Relaxed structures from a DFT study of these cases:
- a Si dangling bond (backed by two Si and one Ge) with added OH near the interface of HfO2/SiO2 on Si0.75Ge0.25(001) strained to Si
- a Si dangling bond (backed by two Si and one Ge) near the interface of HfO2/SiO2 on Si0.75Ge0.25(001) strained to Si

They can include metastable forms and reference structures, such as a clean host or a free molecule. Learned potentials proposed many of the starting structures, and made any amorphous part.

A periodic cell (Ge22H4Hf33O131Si100), relaxed in HSE06:
290
Lattice="10.8885 0 0 0 10.8885 0 1.0626 -0.3853 38.1647" pbc="T T T"
O 2.845 2.756 0.107
Si 4.048 3.852 0.24
O 8.315 8.132 0.156
Si 9.48 9.264 0.217
Si 1.599 1.739 0.344
Si 2.001 7.061 0.302
Si 4.069 9.389 0.296
Si 7.206 6.981 0.416
Si 7.498 1.796 0.508
Si 9.133 3.56 0.51
Si 0.247 8.133 1.513
Si 8.515 0.044 1.646
Ge 2.828 0.052 1.563
Si 5.675 2.769 1.628
Si 3.069 5.504 1.643
Ge 5.586 8.177 1.644
Ge 8.3 5.385 1.75
Ge 0.064 2.746 1.776
Si 4.296 1.371 2.954
Ge 1.556 4.21 3.002
Si 9.811 6.785 2.971
Si 1.518 9.516 2.984
Ge 7.019 9.611 2.98
Si 6.912 4.086 3.148
Si 4.333 6.798 3.12
Si 9.764 1.285 3.186
Si 5.613 0.038 4.384
Ge 2.929 2.734 4.363
Si 8.345 2.708 4.433
Si 0.2 5.502 4.442
Si 2.911 8.194 4.377
Ge 8.402 8.154 4.353
Si 5.647 5.468 4.524
Si 0.257 10.837 4.479
Si 1.586 1.364 5.808
Si 6.975 1.365 5.759
Si 4.255 4.101 5.791
Si 9.733 4.09 5.783
Si 1.565 6.849 5.76
Si 7.04 6.826 5.829
Si 4.284 9.543 5.773
Si 9.739 9.514 5.78
Ge 8.356 0 7.14
Ge 5.609 2.714 7.149
Si 2.966 0.039 7.167
Si 0.207 2.728 7.161
Ge 2.903 5.478 7.165
Si 8.409 5.468 7.172
Ge 11.066 8.142 7.174
Si 5.656 8.191 7.167
Si 9.738 1.366 8.528
Si 1.54 4.098 8.549
Ge 6.997 4.118 8.543
Si 4.316 6.817 8.545
Ge 1.569 9.564 8.543
Si 4.29 1.365 8.589
Si 9.72 6.792 8.602
Si 7.006 9.531 8.561
Si 5.689 0.023 9.931
Si 11.037 -0.002 9.911
Ge 8.356 2.693 9.949
Si 2.945 2.788 9.899
Si 11.094 5.441 9.948
Si 5.629 5.468 9.945
Si 8.357 8.181 9.94
Ge 2.961 8.171 9.955
Si 1.553 1.39 11.133
Si 9.699 4.109 11.281
Si 1.558 6.799 11.324
Si 6.978 6.833 11.286
Si 9.694 9.539 11.346
Si 4.371 9.559 11.286
Si 6.997 1.335 11.396
Si 4.305 4.109 11.351
Ge 2.962 0.102 12.512
Ge 11.05 2.651 12.543
Si 2.975 5.528 12.697
Ge 8.33 5.475 12.682
Si 11.09 8.172 12.673
Si 8.333 -0.036 12.792
Si 5.651 2.724 12.752
Ge 5.673 8.191 12.753
Ge 1.564 4.062 13.877
Si 1.642 9.582 13.867
Si 4.299 1.32 14.083
Si 9.762 1.306 14.061
Si 6.977 4.098 14.139
Si 9.741 6.84 14.071
Si 4.23 6.9 14.185
Ge 7.036 9.519 14.352
Si 2.639 2.49 15.225
Si 10.908 5.195 15.219
Si 0.545 0.164 15.288
Si 8.695 2.961 15.301
Si 3.249 8.755 15.344
Si 5.842 5.746 15.439
Si 5.054 10.397 15.426
Si 8.252 7.819 15.62
O 1.564 1.365 15.719
O 9.799 4.089 15.775
O 7.063 6.737 15.872
H 0.772 5.8 16.336
O 8.139 2.203 16.644
O 3.046 3.296 16.572
O 11.188 10.239 16.695
O 2.468 8.643 16.814
O 5.135 5.378 16.861
O 5.212 -0.15 17.029
O 8.894 8.058 17.118
H 5.989 0.302 17.365
Si 1.274 9.358 17.669
Si 2.584 3.376 18.115
O 6.467 3.531 18.088
Si 7.86 2.713 18.153
O 1.064 3.979 18.234
O 10.031 5.904 18.169
Si 5.31 4.643 18.277
Si 9.787 7.493 18.357
O 11.217 8.244 18.363
O 9.225 3.457 18.638
O 2.664 1.904 18.744
O 3.82 4.214 18.779
Si 10.5 4.483 18.808
O 1.945 10.26 18.83
O 7.459 1.454 19.069
O 5.934 5.572 19.448
Si 2.056 0.75 19.672
O 9.017 7.744 19.789
O 11.444 1.262 20.048
O 6.668 10.068 20.127
Si 7.525 0.543 20.398
O 10.707 4.712 20.38
O 9.117 0.266 20.606
O 2.917 0.573 21.022
Si 6.37 5.185 20.961
Si 10.385 1.031 21.216
O 7.81 4.529 21.24
Si 9.187 7.982 21.386
Hf 5.987 8.79 21.444
O 5.263 4.162 21.593
O 6.363 6.655 21.664
O 7.049 1.222 21.773
O 3.235 5.763 21.83
O 10.343 8.944 21.781
Hf 9.699 4.46 21.99
O 4.146 8.229 22.048
O 10.026 2.411 22.061
O 9.305 6.57 22.23
O 7.838 8.552 22.196
O 2.839 3.151 22.329
O 1.549 7.709 22.31
Si 3.873 4.372 22.353
O 11.035 0.277 22.495
Si 3.007 7.191 22.534
O 5.416 10.251 22.727
Hf 3.121 1.038 22.929
O 11.266 4.806 23.31
Hf 0.691 9.237 23.291
O 2.588 9.961 23.442
Hf 7.564 6.634 23.488
Hf 6.569 0.85 23.671
O 4.879 1.931 23.725
O 1.574 1.822 23.879
O 3.829 4.6 24.008
O 6.459 5.007 23.986
Hf 10.427 1.543 24.112
O 8.843 4.863 24.106
O 8.395 1.981 24.154
O 3.338 7.21 24.205
O 5.87 7.604 24.212
Hf 1.832 3.831 24.336
Hf 4.438 9.193 24.281
O 11.453 7.828 24.821
Hf 10.414 6.033 24.889
O 8.717 7.438 24.943
O 10.633 10.611 24.895
O 6.212 10.157 25.045
O 3.702 0.33 25.227
Hf 7.487 3.605 25.175
Hf 5.031 5.915 25.152
O 10.994 3.063 25.419
O 1.365 5.483 25.615
O 6.563 1.676 25.677
Hf 4.526 2.184 25.862
O 2.704 3.005 26.05
O 5.573 4.004 26.092
Hf 2.148 7.315 26.17
O 3.7 8.773 26.181
O 6.69 6.264 26.49
O 3.744 6.024 26.669
O 8.602 9.763 26.678
O 9.778 5.994 26.766
Hf 6.819 -0.248 26.907
Hf 8.293 7.576 26.942
Hf 10.521 10.424 26.949
O 1.451 0.769 27.018
O 1.274 9.117 27.033
O 7.976 3.749 27.07
Hf 3.013 10.467 27.07
O 9.923 1.452 27.201
Hf 0.93 2.707 27.319
O 4.685 0.896 27.505
O 6.497 8.822 27.719
Hf 6.503 4.914 28.058
O 1.934 6.897 28.227
O 9.967 7.929 28.181
O 7.253 1.136 28.335
O 10.378 3.909 28.36
Hf 8.865 2.492 28.538
O 2.235 3.78 28.479
O 4.902 3.678 28.632
Hf 3.371 5.465 28.653
O 8.018 6.168 28.706
Hf 9.95 5.853 28.906
O 5.21 6.395 29.005
O 2.767 9.711 29.033
O 10.616 10.323 29.028
Hf 0.825 8.504 29.136
Hf 5.589 1.876 29.36
O 0.915 1.863 29.519
O 7.292 3.458 29.569
Hf 5.763 8.332 29.55
O 5.399 10.481 29.808
O 3.724 1.503 30.056
O 11.059 6.93 30.271
O 9.26 1.862 30.426
Hf 2.351 2.965 30.361
O 2.888 5.099 30.536
O 7.374 8.212 30.534
Hf 10.887 0.478 30.741
Hf 3.604 10.361 30.683
O 9.539 4.637 30.916
O 0.897 9.35 31.043
O 4.41 8.478 31.056
O 5.851 2.485 31.404
Hf 7.924 3.23 31.558
O 1.942 0.837 31.761
O 1.061 3.677 31.824
Si 10.581 4.484 32.13
Si 7.712 8.401 32.099
O 3.509 3.38 32.22
O 7.071 4.913 32.246
Hf 11.159 7.856 32.303
O 9.878 0.089 32.436
O 2.397 7.205 32.42
O 9.17 7.839 32.356
O 7.465 9.944 32.484
Hf 2.515 5.179 32.617
Si 4.827 2.59 32.673
O 7.814 1.698 32.794
O 11.24 5.802 32.774
O 6.508 7.582 32.914
O 3.211 9.832 32.86
O 4.247 1.111 33.037
Si 8.411 0.239 33.088
Si 2.74 0.465 33.15
O 4.733 5.945 33.103
Hf 4.055 7.945 33.122
O 9.775 3.574 33.239
Si 6.38 5.933 33.252
O 5.425 3.298 34.013
O 11.184 8.702 34.097
O 1.918 0.774 34.466
O 2.442 5.192 34.578
O 8.266 0.055 34.71
O 7.188 5.836 34.665
Si 9.984 3.418 34.898
O 3.421 7.6 34.978
O 11.51 2.87 35.242
O 8.797 2.483 35.428
O 9.628 4.892 35.439
O 9.265 7.447 35.412
O 3.486 2.515 35.497
Si 5.11 2.773 35.54
Si 10.758 8.121 35.531
Si 1.955 1.94 35.601
Si 8.487 6.045 35.628
Si 2.446 6.439 35.601
Si 7.807 1.225 35.721
O 6.197 1.55 35.664
O 11.829 6.968 35.885
O 5.442 3.758 36.798
O 10.813 9.187 36.786
O 1.868 1.242 37.057
O 2.849 5.866 37.071
O 7.868 5.978 37.126
O 8.114 0.766 37.229
H 5.785 9.579 37.256
H 10.685 3.607 37.353
O 4.013 7.914 37.988
